Relaxed structures: R-3m PdCoO2(0001) on Pm-3m Sc3InN(111)

16 cells of PdCoO2(0001) on 3 of Sc3InN(111), with [11-20] along [1-21]; the film is strained by −3.2% and −3.2% in the plane and +1.6% along its normal. The learned potential PET-MAD placed the film on the substrate, for up to three pairs of terminations. DFT then relaxed up to 6 Å on each side of the interface, with the rest of the substrate held and the rest of the film rigid, and the same atoms of each slab alone.

The interface (32 Co, 15 In, 15 N, 64 O, 32 Pd and 45 Sc atoms), relaxed in r2SCAN+rVV10:
203
Lattice="0 10.9077 0 -9.4463 -5.4538 0 0 0 38.4" pbc="T T F"
N -6.301 -0.002 7.662
N -0.003 -0.002 7.662
N -3.152 5.452 7.662
Sc -6.299 -1.787 8.456
Sc -7.84 0.889 8.465
Sc -4.751 0.886 8.455
Sc -1.542 0.889 8.465
Sc -3.15 3.667 8.456
Sc -7.9 6.34 8.455
Sc -4.691 6.343 8.465
Sc -1.603 6.34 8.455
Sc -0.001 9.121 8.456
In -9.445 -1.823 8.668
In -6.296 3.631 8.668
In -3.147 9.085 8.668
N -3.149 1.811 9.865
N -6.298 7.265 9.865
N 0 7.265 9.865
Sc -7.87 -2.73 11.101
Sc -4.725 -2.728 11.1
Sc -9.445 -0.001 11.102
Sc -3.148 -0.001 11.102
Sc -7.873 2.726 11.1
Sc -4.722 2.724 11.101
Sc -1.576 2.726 11.1
Sc -6.297 5.453 11.102
Sc -1.573 8.178 11.101
In -6.297 -0.002 11.188
In -3.148 5.452 11.188
In 0.001 10.906 11.188
N -6.298 3.633 12.43
N 0 3.633 12.43
N -3.149 9.086 12.43
In -6.298 -3.636 13.696
Sc -7.872 -0.909 13.696
Sc -4.723 -0.909 13.696
Sc -1.574 -0.909 13.696
Sc -6.298 1.818 13.696
In -3.149 1.818 13.696
Sc 0 1.818 13.696
Sc -7.872 4.545 13.696
Sc -4.723 4.545 13.696
Sc -1.574 4.545 13.696
Sc -3.149 7.272 13.696
In 0 7.272 13.696
N -6.293 -0.001 14.971
N -0.001 0 14.986
N -3.147 5.458 14.978
In -3.142 9.088 16.123
Sc -7.847 0.967 16.242
Sc -3.103 3.625 16.244
Sc -7.874 -4.534 16.303
In -9.439 -1.849 16.283
Sc -6.321 -1.839 16.269
Sc -4.673 0.883 16.271
Sc -1.594 0.911 16.305
Sc -9.438 3.624 16.311
In -6.319 3.662 16.289
Sc -4.758 6.36 16.262
Sc -1.567 6.414 16.271
N -6.326 -3.649 17.624
N -9.391 1.816 17.614
N -3.128 1.854 17.608
In -6.275 0.011 18.55
In -0.008 0.004 18.574
In -3.127 5.466 18.574
Sc -9.393 -0.043 18.655
Sc -4.737 2.793 18.663
Sc -4.653 8.21 18.706
Sc -7.787 -2.748 19.04
O -3.011 -1.739 19.012
Sc -7.892 2.69 19.041
Sc -1.629 2.745 18.995
Sc -6.277 5.53 19
Sc -1.472 8.042 19.045
Sc -3.214 0.164 19.093
O -7.087 -4.069 20.533
O -0.007 2.787 20.45
O -7.077 4.106 20.487
O -7.105 -1.361 20.579
O -7.101 1.421 20.588
O -2.361 1.378 20.569
O -4.708 2.739 20.644
O -2.359 4.109 20.562
O -4.753 5.5 20.58
O -0.011 5.519 20.63
O -2.354 6.907 20.64
O -0.011 8.218 20.564
O -4.741 -2.683 20.711
O -4.656 0.014 20.652
O -0.05 0.003 20.708
Co -8.691 -4.067 21.675
Co -6.306 -2.698 21.707
Co -8.675 -1.325 21.671
Co -6.295 0.025 21.67
Co -1.624 -0.04 21.738
Co -8.67 1.402 21.699
Co -3.93 1.398 21.728
Co -6.293 2.759 21.686
Co -1.573 2.762 21.711
Co -8.669 4.127 21.7
Co -3.934 4.129 21.677
Co -6.311 5.48 21.718
Co -1.584 5.505 21.68
Co -3.943 6.857 21.707
Co -3.867 -1.331 21.767
Co -1.618 8.301 21.776
O -7.901 -2.693 22.654
O -5.543 -1.326 22.679
O -7.873 0.027 22.658
O -3.153 0.039 22.723
O -5.523 1.39 22.676
O -0.786 1.413 22.68
O -7.864 2.76 22.671
O -3.138 2.78 22.684
O -5.507 4.129 22.675
O -0.801 4.13 22.664
O -7.895 5.49 22.678
O -3.151 5.484 22.664
O -5.524 6.835 22.69
O -0.791 6.841 22.686
O -3.153 8.208 22.727
O -0.785 9.593 22.722
Pd -7.886 -2.693 24.694
Pd -5.529 -1.331 24.702
Pd -7.878 0.03 24.695
Pd -3.158 0.036 24.725
Pd -5.519 1.395 24.703
Pd -0.79 1.402 24.703
Pd -7.874 2.756 24.701
Pd -3.15 2.766 24.707
Pd -5.515 4.125 24.703
Pd -0.796 4.125 24.698
Pd -7.885 5.485 24.704
Pd -3.154 5.486 24.7
Pd -5.521 6.846 24.708
Pd -0.79 6.844 24.705
Pd -3.155 8.209 24.726
Pd -0.791 9.58 24.724
O -7.881 -2.697 26.703
O -5.519 -1.334 26.703
O -7.881 0.03 26.703
O -3.158 0.03 26.703
O -5.519 1.393 26.703
O -0.796 1.393 26.703
O -7.881 2.756 26.703
O -3.158 2.757 26.703
O -5.519 4.12 26.703
O -0.796 4.12 26.703
O -7.881 5.484 26.703
O -3.158 5.484 26.703
O -5.519 6.847 26.703
O -0.796 6.847 26.703
O -3.158 8.21 26.703
O -0.796 9.574 26.703
Co -7.095 -4.061 27.702
Co -4.733 -2.698 27.702
Co -7.095 -1.334 27.702
Co -2.372 -1.334 27.702
Co -4.733 0.029 27.702
Co -0.01 0.029 27.702
Co -7.095 1.393 27.702
Co -2.372 1.393 27.702
Co -4.733 2.756 27.702
Co -0.01 2.756 27.702
Co -7.095 4.12 27.702
Co -2.372 4.12 27.702
Co -4.733 5.483 27.702
Co -0.01 5.483 27.702
Co -2.372 6.846 27.702
Co -0.01 8.21 27.702
O -8.669 -4.061 28.679
O -6.307 -2.697 28.679
O -8.669 -1.334 28.679
O -3.946 -1.334 28.679
O -6.307 0.03 28.679
O -1.584 0.03 28.679
O -8.669 1.393 28.679
O -3.946 1.393 28.679
O -6.307 2.757 28.679
O -1.584 2.757 28.679
O -8.669 4.12 28.679
O -3.946 4.12 28.679
O -6.307 5.484 28.679
O -1.584 5.484 28.679
O -3.946 6.847 28.679
O -1.584 8.21 28.679
Pd -8.658 -4.051 30.775
Pd -6.296 -2.688 30.775
Pd -8.658 -1.324 30.775
Pd -3.935 -1.324 30.775
Pd -6.296 0.039 30.775
Pd -1.573 0.039 30.775
Pd -8.658 1.403 30.775
Pd -3.935 1.403 30.775
Pd -6.296 2.766 30.775
Pd -1.573 2.766 30.775
Pd -8.658 4.13 30.775
Pd -3.935 4.13 30.775
Pd -6.296 5.493 30.775
Pd -1.573 5.493 30.775
Pd -3.935 6.856 30.775
Pd -1.573 8.22 30.775

The strained slab of R-3m PdCoO2(0001) alone (32 Co, 64 O and 32 Pd atoms), relaxed in r2SCAN+rVV10:
128
Lattice="0 10.9077 0 -9.4463 -5.4538 0 0 0 23.04" pbc="T T F"
O -9.442 -5.42 6.497
O -7.08 -4.057 6.497
O -9.442 -2.693 6.497
O -4.718 -2.693 6.497
O -7.08 -1.33 6.497
O -2.357 -1.33 6.497
O -9.442 0.034 6.497
O -4.718 0.034 6.497
O -7.08 1.397 6.497
O -2.357 1.397 6.497
O -9.442 2.761 6.497
O -4.718 2.76 6.497
O -7.08 4.124 6.497
O -2.357 4.124 6.497
O -4.718 5.488 6.497
O -2.357 6.851 6.497
Co -8.655 -4.057 7.412
Co -6.293 -2.693 7.413
Co -8.655 -1.33 7.413
Co -3.932 -1.33 7.412
Co -6.293 0.033 7.413
Co -1.57 0.034 7.413
Co -8.655 1.397 7.412
Co -3.932 1.397 7.413
Co -6.293 2.761 7.413
Co -1.57 2.76 7.413
Co -8.655 4.124 7.413
Co -3.932 4.124 7.412
Co -6.293 5.487 7.413
Co -1.57 5.487 7.412
Co -3.932 6.851 7.413
Co -1.57 8.214 7.413
O -7.867 -2.694 8.444
O -5.506 -1.33 8.444
O -7.867 0.034 8.444
O -3.144 0.033 8.444
O -5.506 1.397 8.444
O -0.782 1.397 8.444
O -7.867 2.76 8.444
O -3.144 2.761 8.444
O -5.506 4.124 8.444
O -0.783 4.124 8.444
O -7.867 5.488 8.444
O -3.144 5.487 8.444
O -5.506 6.851 8.444
O -0.782 6.851 8.444
O -3.144 8.215 8.444
O -0.783 9.578 8.444
Pd -7.869 -2.696 10.424
Pd -5.508 -1.332 10.424
Pd -7.869 0.031 10.424
Pd -3.146 0.031 10.424
Pd -5.508 1.395 10.424
Pd -0.784 1.395 10.424
Pd -7.869 2.758 10.424
Pd -3.146 2.758 10.424
Pd -5.508 4.122 10.424
Pd -0.784 4.122 10.424
Pd -7.869 5.485 10.424
Pd -3.146 5.485 10.424
Pd -5.508 6.848 10.424
Pd -0.784 6.849 10.424
Pd -3.146 8.212 10.424
Pd -0.784 9.575 10.424
O -7.87 -2.698 12.429
O -5.509 -1.334 12.429
O -7.87 0.029 12.429
O -3.147 0.029 12.429
O -5.509 1.393 12.429
O -0.786 1.393 12.429
O -7.87 2.756 12.429
O -3.147 2.756 12.429
O -5.509 4.12 12.429
O -0.786 4.12 12.429
O -7.87 5.483 12.429
O -3.147 5.483 12.429
O -5.509 6.846 12.429
O -0.786 6.846 12.429
O -3.147 8.21 12.429
O -0.786 9.573 12.429
Co -7.085 -4.062 13.428
Co -4.723 -2.698 13.428
Co -7.085 -1.335 13.428
Co -2.361 -1.335 13.428
Co -4.723 0.029 13.428
Co 0 0.029 13.428
Co -7.085 1.392 13.428
Co -2.361 1.392 13.428
Co -4.723 2.756 13.428
Co 0 2.756 13.428
Co -7.085 4.119 13.428
Co -2.361 4.119 13.428
Co -4.723 5.482 13.428
Co 0 5.482 13.428
Co -2.361 6.846 13.428
Co 0 8.209 13.428
O -8.659 -4.061 14.405
O -6.297 -2.698 14.405
O -8.659 -1.334 14.405
O -3.935 -1.334 14.405
O -6.297 0.029 14.405
O -1.574 0.029 14.405
O -8.659 1.393 14.405
O -3.935 1.393 14.405
O -6.297 2.756 14.405
O -1.574 2.756 14.405
O -8.659 4.12 14.405
O -3.935 4.12 14.405
O -6.297 5.483 14.405
O -1.574 5.483 14.405
O -3.935 6.846 14.405
O -1.574 8.21 14.405
Pd -8.648 -4.052 16.501
Pd -6.286 -2.688 16.501
Pd -8.648 -1.325 16.501
Pd -3.925 -1.325 16.501
Pd -6.286 0.039 16.501
Pd -1.563 0.039 16.501
Pd -8.648 1.402 16.501
Pd -3.925 1.402 16.501
Pd -6.286 2.766 16.501
Pd -1.563 2.766 16.501
Pd -8.648 4.129 16.501
Pd -3.925 4.129 16.501
Pd -6.286 5.492 16.501
Pd -1.563 5.492 16.501
Pd -3.925 6.856 16.501
Pd -1.563 8.219 16.501

The interface (32 Co, 15 In, 15 N, 64 O, 32 Pd and 45 Sc atoms), relaxed in r2SCAN+rVV10:
203
Lattice="0 10.9077 0 -9.4463 -5.4538 0 0 0 38.4" pbc="T T F"
N -6.301 -0.002 7.503
N -0.003 -0.002 7.503
N -3.152 5.452 7.503
Sc -6.299 -1.787 8.298
Sc -7.84 0.889 8.306
Sc -4.751 0.886 8.297
Sc -1.542 0.889 8.306
Sc -3.15 3.667 8.298
Sc -7.9 6.34 8.297
Sc -4.691 6.343 8.306
Sc -1.603 6.34 8.297
Sc -0.001 9.121 8.298
In -9.445 -1.823 8.509
In -6.296 3.631 8.509
In -3.147 9.085 8.509
N -3.149 1.811 9.707
N -6.298 7.265 9.707
N 0 7.265 9.707
Sc -7.87 -2.73 10.943
Sc -4.725 -2.728 10.942
Sc -9.445 -0.001 10.944
Sc -3.148 -0.001 10.944
Sc -7.873 2.726 10.942
Sc -4.722 2.724 10.943
Sc -1.576 2.726 10.942
Sc -6.297 5.453 10.944
Sc -1.573 8.178 10.943
In -6.297 -0.002 11.03
In -3.148 5.452 11.03
In 0.001 10.906 11.03
N -6.298 3.633 12.271
N 0 3.633 12.271
N -3.149 9.086 12.271
In -6.298 -3.636 13.538
Sc -7.872 -0.909 13.538
Sc -4.723 -0.909 13.538
Sc -1.574 -0.909 13.538
Sc -6.298 1.818 13.538
In -3.149 1.818 13.538
Sc 0 1.818 13.538
Sc -7.872 4.545 13.538
Sc -4.723 4.545 13.538
Sc -1.574 4.545 13.538
Sc -3.149 7.272 13.538
In 0 7.272 13.538
N -9.441 -5.45 14.823
N -6.29 0.007 14.821
N -3.138 5.457 14.821
Sc -7.86 -4.536 16.102
In -9.428 -1.812 16.124
Sc -6.286 -1.807 16.106
Sc -7.87 0.911 16.093
Sc -4.697 0.91 16.095
Sc -1.56 0.932 16.096
Sc -9.422 3.64 16.096
In -6.282 3.649 16.124
Sc -3.148 3.639 16.093
Sc -4.707 6.368 16.105
Sc -1.562 6.388 16.101
In -3.137 9.095 16.12
N -6.273 -3.621 17.316
N -9.427 1.837 17.374
N -3.13 1.829 17.372
In -9.433 -5.442 18.578
In -6.281 0.036 18.555
In -3.101 5.456 18.563
Sc -3.031 0.036 18.747
Sc -7.808 2.639 18.734
Sc -4.707 2.66 18.749
Sc -1.624 2.831 18.734
Sc -0.039 5.501 18.745
Sc -7.769 -2.777 18.802
Sc -6.282 5.561 18.793
Sc -4.758 8.153 18.796
Sc -1.477 8.271 18.752
Pd -1.419 -0.802 20.832
Pd -6.197 1.832 20.824
Pd -1.521 4.648 20.824
Pd -8.442 -4.86 20.899
Pd -6.193 -3.56 20.901
Pd -8.707 -2.068 20.882
Pd -3.661 -2.094 20.854
Pd -6.172 -0.944 20.92
Pd -8.455 0.613 20.863
Pd -3.915 0.627 20.881
Pd -1.456 1.778 20.87
Pd -8.654 3.324 20.872
Pd -3.706 3.308 20.858
Pd -6.165 4.42 20.884
Pd -3.921 6.056 20.919
Pd -1.442 7.225 20.889
O -8.498 -4.889 23.038
O -3.787 -2.168 23.046
O -6.146 -0.817 23.045
O -1.423 -0.807 23.029
O -6.147 1.921 23.032
O -3.79 3.281 23.05
O -1.423 4.653 23.03
O -3.794 6.021 23.044
O -6.145 -3.531 23.055
O -8.503 -2.171 23.053
O -8.513 0.558 23.055
O -3.775 0.556 23.06
O -1.426 1.934 23.055
O -8.502 3.281 23.058
O -6.145 4.655 23.054
O -1.422 7.383 23.065
Co -7.72 -3.528 24.044
Co -5.354 -2.169 24.045
Co -7.719 -0.807 24.044
Co -2.99 -0.803 24.039
Co -5.355 0.558 24.035
Co -0.635 0.564 24.031
Co -7.719 1.925 24.04
Co -2.996 1.925 24.045
Co -5.359 3.28 24.038
Co -0.64 3.293 24.039
Co -2.999 4.649 24.032
Co -7.716 4.652 24.042
Co -5.361 6.013 24.047
Co -0.632 6.012 24.042
Co -2.999 7.38 24.044
Co -0.637 8.74 24.041
O -9.298 -3.528 25.041
O -6.93 -2.168 25.046
O -9.292 -0.805 25.044
O -4.566 -0.803 25.043
O -6.93 0.56 25.041
O -2.202 0.56 25.042
O -9.293 1.924 25.044
O -4.574 1.918 25.043
O -6.931 3.288 25.043
O -2.213 3.294 25.042
O -4.571 4.646 25.042
O -9.295 4.654 25.04
O -6.934 6.016 25.047
O -2.211 6.012 25.041
O -4.571 7.376 25.047
O -2.21 8.741 25.045
Pd -9.293 -3.531 27.039
Pd -6.932 -2.167 27.039
Pd -9.293 -0.804 27.039
Pd -4.57 -0.804 27.039
Pd -6.932 0.56 27.039
Pd -2.209 0.56 27.039
Pd -9.293 1.923 27.039
Pd -4.57 1.923 27.039
Pd -6.932 3.287 27.039
Pd -2.209 3.287 27.039
Pd -9.293 4.65 27.039
Pd -4.57 4.65 27.039
Pd -6.932 6.014 27.039
Pd -2.209 6.013 27.039
Pd -4.57 7.377 27.039
Pd -2.209 8.74 27.039
O -9.292 -3.53 29.002
O -6.931 -2.166 29.002
O -9.292 -0.803 29.002
O -4.569 -0.803 29.002
O -6.931 0.561 29.002
O -2.208 0.561 29.002
O -9.292 1.924 29.002
O -4.569 1.924 29.002
O -6.931 3.288 29.002
O -2.208 3.288 29.002
O -9.292 4.651 29.002
O -4.569 4.651 29.002
O -6.931 6.015 29.002
O -2.208 6.015 29.002
O -4.569 7.378 29.002
O -2.208 8.742 29.002
Co -8.506 -4.894 30.029
Co -6.145 -3.531 30.029
Co -8.506 -2.167 30.029
Co -3.783 -2.167 30.029
Co -6.145 -0.804 30.029
Co -1.422 -0.804 30.029
Co -8.506 0.559 30.029
Co -3.783 0.559 30.029
Co -6.145 1.923 30.029
Co -1.422 1.923 30.029
Co -8.506 3.286 30.029
Co -3.783 3.286 30.029
Co -6.145 4.65 30.029
Co -1.422 4.65 30.029
Co -3.783 6.013 30.029
Co -1.422 7.377 30.029
O -7.72 -3.531 30.935
O -5.358 -2.168 30.935
O -7.72 -0.804 30.935
O -2.997 -0.804 30.935
O -5.358 0.559 30.935
O -0.635 0.559 30.935
O -7.72 1.923 30.935
O -2.997 1.923 30.935
O -5.358 3.286 30.935
O -0.635 3.286 30.935
O -7.72 4.65 30.935
O -2.997 4.65 30.935
O -5.358 6.013 30.935
O -0.635 6.013 30.935
O -2.997 7.377 30.935
O -0.635 8.74 30.935

The strained slab of R-3m PdCoO2(0001) alone (32 Co, 64 O and 32 Pd atoms), relaxed in r2SCAN+rVV10:
128
Lattice="0 10.9077 0 -9.4463 -5.4538 0 0 0 23.04" pbc="T T F"
Pd -8.468 -4.871 6.518
Pd -6.106 -3.507 6.518
Pd -8.468 -2.144 6.518
Pd -3.745 -2.144 6.518
Pd -6.106 -0.781 6.518
Pd -1.383 -0.781 6.518
Pd -8.468 0.583 6.518
Pd -3.745 0.583 6.518
Pd -6.106 1.946 6.518
Pd -1.383 1.946 6.518
Pd -8.468 3.31 6.518
Pd -3.745 3.31 6.518
Pd -6.107 4.673 6.518
Pd -1.383 4.673 6.518
Pd -3.745 6.037 6.518
Pd -1.383 7.4 6.518
O -8.474 -4.878 8.6
O -6.113 -3.515 8.6
O -8.474 -2.151 8.6
O -3.751 -2.151 8.6
O -6.113 -0.788 8.6
O -1.39 -0.788 8.6
O -8.474 0.576 8.6
O -3.751 0.576 8.6
O -6.113 1.939 8.6
O -1.39 1.939 8.6
O -8.474 3.303 8.6
O -3.751 3.303 8.6
O -6.113 4.666 8.6
O -1.39 4.666 8.6
O -3.751 6.03 8.6
O -1.39 7.393 8.6
Co -7.687 -3.515 9.595
Co -5.326 -2.152 9.595
Co -7.687 -0.788 9.595
Co -2.964 -0.788 9.595
Co -5.326 0.575 9.595
Co -0.603 0.575 9.595
Co -7.687 1.939 9.595
Co -2.964 1.939 9.595
Co -5.326 3.302 9.595
Co -0.603 3.302 9.595
Co -7.687 4.666 9.595
Co -2.964 4.666 9.595
Co -5.326 6.029 9.595
Co -0.603 6.029 9.595
Co -2.964 7.393 9.595
Co -0.603 8.756 9.595
O -9.261 -3.515 10.598
O -6.9 -2.151 10.598
O -9.262 -0.788 10.598
O -4.538 -0.788 10.598
O -6.9 0.576 10.598
O -2.177 0.576 10.598
O -9.262 1.939 10.598
O -4.539 1.939 10.598
O -6.9 3.303 10.598
O -2.177 3.303 10.598
O -9.262 4.666 10.598
O -4.539 4.666 10.598
O -6.9 6.029 10.598
O -2.177 6.03 10.598
O -4.538 7.393 10.598
O -2.177 8.756 10.598
Pd -9.261 -3.515 12.604
Pd -6.9 -2.151 12.604
Pd -9.261 -0.788 12.604
Pd -4.538 -0.788 12.604
Pd -6.9 0.576 12.604
Pd -2.177 0.576 12.604
Pd -9.261 1.939 12.604
Pd -4.538 1.939 12.604
Pd -6.9 3.302 12.604
Pd -2.177 3.302 12.604
Pd -9.261 4.666 12.604
Pd -4.538 4.666 12.604
Pd -6.9 6.029 12.604
Pd -2.177 6.029 12.604
Pd -4.538 7.393 12.604
Pd -2.177 8.756 12.604
O -9.26 -3.514 14.567
O -6.899 -2.15 14.567
O -9.26 -0.787 14.567
O -4.537 -0.787 14.567
O -6.899 0.577 14.567
O -2.176 0.577 14.567
O -9.26 1.94 14.567
O -4.537 1.94 14.567
O -6.899 3.304 14.567
O -2.176 3.304 14.567
O -9.26 4.667 14.567
O -4.537 4.667 14.567
O -6.899 6.03 14.567
O -2.176 6.03 14.567
O -4.537 7.394 14.567
O -2.176 8.757 14.567
Co -8.474 -4.879 15.593
Co -6.113 -3.515 15.593
Co -8.474 -2.152 15.593
Co -3.751 -2.152 15.593
Co -6.113 -0.788 15.593
Co -1.39 -0.788 15.593
Co -8.474 0.575 15.593
Co -3.751 0.575 15.593
Co -6.113 1.939 15.593
Co -1.39 1.939 15.593
Co -8.474 3.302 15.593
Co -3.751 3.302 15.593
Co -6.113 4.666 15.593
Co -1.39 4.666 15.593
Co -3.751 6.029 15.593
Co -1.39 7.393 15.593
O -7.688 -3.515 16.5
O -5.326 -2.152 16.5
O -7.688 -0.788 16.5
O -2.965 -0.788 16.5
O -5.326 0.575 16.5
O -0.603 0.575 16.5
O -7.688 1.939 16.5
O -2.965 1.939 16.5
O -5.326 3.302 16.5
O -0.603 3.302 16.5
O -7.688 4.666 16.5
O -2.965 4.665 16.5
O -5.326 6.029 16.5
O -0.603 6.029 16.5
O -2.965 7.392 16.5
O -0.603 8.756 16.5

The interface (32 Co, 15 In, 15 N, 64 O, 32 Pd and 45 Sc atoms), relaxed in r2SCAN+rVV10:
203
Lattice="0 10.9077 0 -9.4463 -5.4538 0 0 0 35.84" pbc="T T F"
In -9.439 1.816 6.75
In -3.142 1.816 6.75
In -6.29 7.27 6.75
Sc -7.821 -0.884 6.829
Sc -4.764 -0.883 6.837
Sc -6.298 1.76 6.836
Sc 0 1.76 6.836
Sc -7.913 4.571 6.837
Sc -4.672 4.57 6.829
Sc -1.615 4.571 6.837
Sc -3.149 7.214 6.836
Sc -1.523 10.024 6.829
N -6.299 -0.005 8.1
N -3.15 5.448 8.1
N -0.001 10.902 8.1
In -9.445 -1.82 9.349
In -6.296 3.634 9.349
In -3.147 9.088 9.349
Sc -7.875 -4.545 9.379
Sc -6.296 -1.82 9.379
Sc -7.872 0.906 9.38
Sc -4.726 0.909 9.379
Sc -1.574 0.906 9.38
Sc -9.445 3.633 9.379
Sc -3.148 3.634 9.379
Sc -4.723 6.36 9.38
Sc -1.578 6.363 9.379
N -3.149 1.816 10.653
N -6.298 7.269 10.653
N 0 7.269 10.653
Sc -7.872 -2.727 11.929
Sc -4.723 -2.727 11.929
In -6.298 0 11.929
Sc -3.149 0 11.929
In 0 0 11.929
Sc -7.872 2.727 11.929
Sc -4.723 2.727 11.929
Sc -1.574 2.727 11.929
Sc -6.298 5.454 11.929
In -3.149 5.454 11.929
Sc 0 5.454 11.929
Sc -1.574 8.181 11.929
N -9.444 -1.818 13.2
N -6.295 3.635 13.225
N -3.147 9.088 13.205
In -6.298 -3.601 14.342
In -3.115 1.801 14.341
In -0.028 7.253 14.341
Sc -9.386 -3.662 14.459
Sc -7.88 -0.844 14.459
Sc -4.715 -0.839 14.46
Sc -6.29 1.822 14.527
Sc -7.873 4.539 14.525
Sc -4.727 4.549 14.527
Sc -1.628 4.508 14.457
Sc -3.212 7.247 14.461
Sc -1.518 9.956 14.462
N -6.298 0.059 15.833
N -9.399 5.427 15.832
N -3.198 5.429 15.833
N -9.368 1.877 16.497
N -3.235 1.86 16.497
N -6.288 7.18 16.497
In -3.149 -1.817 16.747
In 0 3.637 16.758
In -6.297 3.64 16.862
Sc -6.3 -1.819 16.974
Sc -1.578 0.912 16.974
Sc -1.569 6.366 16.974
Sc -7.903 -4.556 17.354
Sc -7.841 0.893 17.355
Sc -4.746 0.896 17.398
Sc -9.445 3.667 17.398
Sc -3.144 3.673 17.355
Sc -4.696 6.353 17.398
O -8.637 -3.21 18.92
O -8.633 -0.416 18.921
O -3.952 -0.411 18.932
O -6.296 0.918 18.923
O -1.609 3.645 18.919
O -8.652 5.005 18.923
O -3.933 5.002 18.922
O -3.954 7.696 18.932
O -1.528 9.095 18.933
O -6.283 -1.803 18.98
O -1.567 0.903 18.98
O -8.619 2.304 18.972
O -3.972 2.297 18.971
O -6.289 6.324 18.972
O -1.582 6.374 18.98
O -6.293 3.642 19.059
Co -5.509 -3.179 20.034
Co -7.87 -1.812 20.006
Co -3.145 -1.812 19.989
Co -5.509 -0.451 20.04
Co -0.784 -0.445 20.04
Co -3.146 0.919 20.034
Co -0.781 2.281 20.006
Co -0.782 5.003 20.006
Co -3.141 6.367 20.04
Co -0.778 7.731 20.034
Co -7.867 -4.54 20.08
Co -7.867 0.916 20.08
Co -5.515 2.286 20.066
Co -7.857 3.646 20.066
Co -3.146 3.641 20.079
Co -5.508 4.994 20.066
O -7.09 -3.165 21.022
O -9.442 -1.812 20.985
O -4.704 -1.814 21
O -7.09 -0.462 21.023
O -2.366 -0.46 21
O -4.716 0.907 21.026
O -0.003 0.93 21.023
O -2.343 2.282 21.022
O -2.34 5.004 21.023
O -4.713 6.375 21.026
O 0 6.355 21.022
O -2.363 7.745 21
O -0.004 9.098 21.026
O -7.084 2.283 21.055
O -4.721 3.636 21.055
O -7.074 5.006 21.055
Pd -9.444 -4.536 23.045
Pd -7.085 -3.174 23.044
Pd -9.443 -1.813 23.031
Pd -4.716 -1.814 23.036
Pd -7.084 -0.453 23.045
Pd -2.36 -0.452 23.036
Pd -9.443 0.91 23.044
Pd -4.717 0.909 23.046
Pd -2.354 2.278 23.044
Pd -2.353 5.003 23.045
Pd -4.717 6.371 23.046
Pd -2.359 7.734 23.036
Pd -0.002 9.095 23.046
Pd -7.082 2.28 23.058
Pd -4.721 3.638 23.058
Pd -7.078 5.004 23.058
O -9.445 -4.543 25.04
O -7.083 -3.18 25.04
O -9.445 -1.817 25.04
O -4.721 -1.817 25.04
O -7.083 -0.453 25.04
O -2.36 -0.453 25.04
O -9.445 0.91 25.04
O -4.721 0.91 25.04
O -7.083 2.274 25.04
O -2.36 2.274 25.04
O -9.445 3.637 25.04
O -4.721 3.637 25.04
O -7.083 5.001 25.04
O -2.36 5.001 25.04
O -4.721 6.364 25.04
O -2.36 7.728 25.04
Co -8.659 -3.181 26.039
Co -6.297 -1.817 26.039
Co -8.659 -0.454 26.039
Co -3.936 -0.454 26.039
Co -6.297 0.91 26.039
Co -1.574 0.91 26.039
Co -8.659 2.273 26.039
Co -3.936 2.273 26.039
Co -6.297 3.637 26.039
Co -1.574 3.637 26.039
Co -8.659 5 26.039
Co -3.936 5 26.039
Co -6.297 6.364 26.039
Co -1.574 6.364 26.039
Co -3.936 7.727 26.039
Co -1.574 9.091 26.039
O -7.871 -4.543 27.016
O -5.509 -3.18 27.016
O -7.871 -1.817 27.016
O -3.148 -1.816 27.016
O -5.509 -0.453 27.016
O -0.786 -0.453 27.016
O -7.871 0.91 27.016
O -3.148 0.91 27.016
O -5.509 2.274 27.016
O -0.786 2.274 27.016
O -7.871 3.637 27.016
O -3.148 3.637 27.016
O -5.509 5.001 27.016
O -0.786 5.001 27.016
O -3.148 6.364 27.016
O -0.786 7.728 27.016
Pd -7.86 -4.534 29.112
Pd -5.499 -3.171 29.112
Pd -7.86 -1.807 29.112
Pd -3.137 -1.807 29.112
Pd -5.499 -0.444 29.112
Pd -0.775 -0.444 29.112
Pd -7.86 0.92 29.112
Pd -3.137 0.92 29.112
Pd -5.499 2.283 29.112
Pd -0.775 2.283 29.112
Pd -7.86 3.647 29.112
Pd -3.137 3.647 29.112
Pd -5.499 5.01 29.112
Pd -0.775 5.01 29.112
Pd -3.137 6.374 29.112
Pd -0.775 7.737 29.112
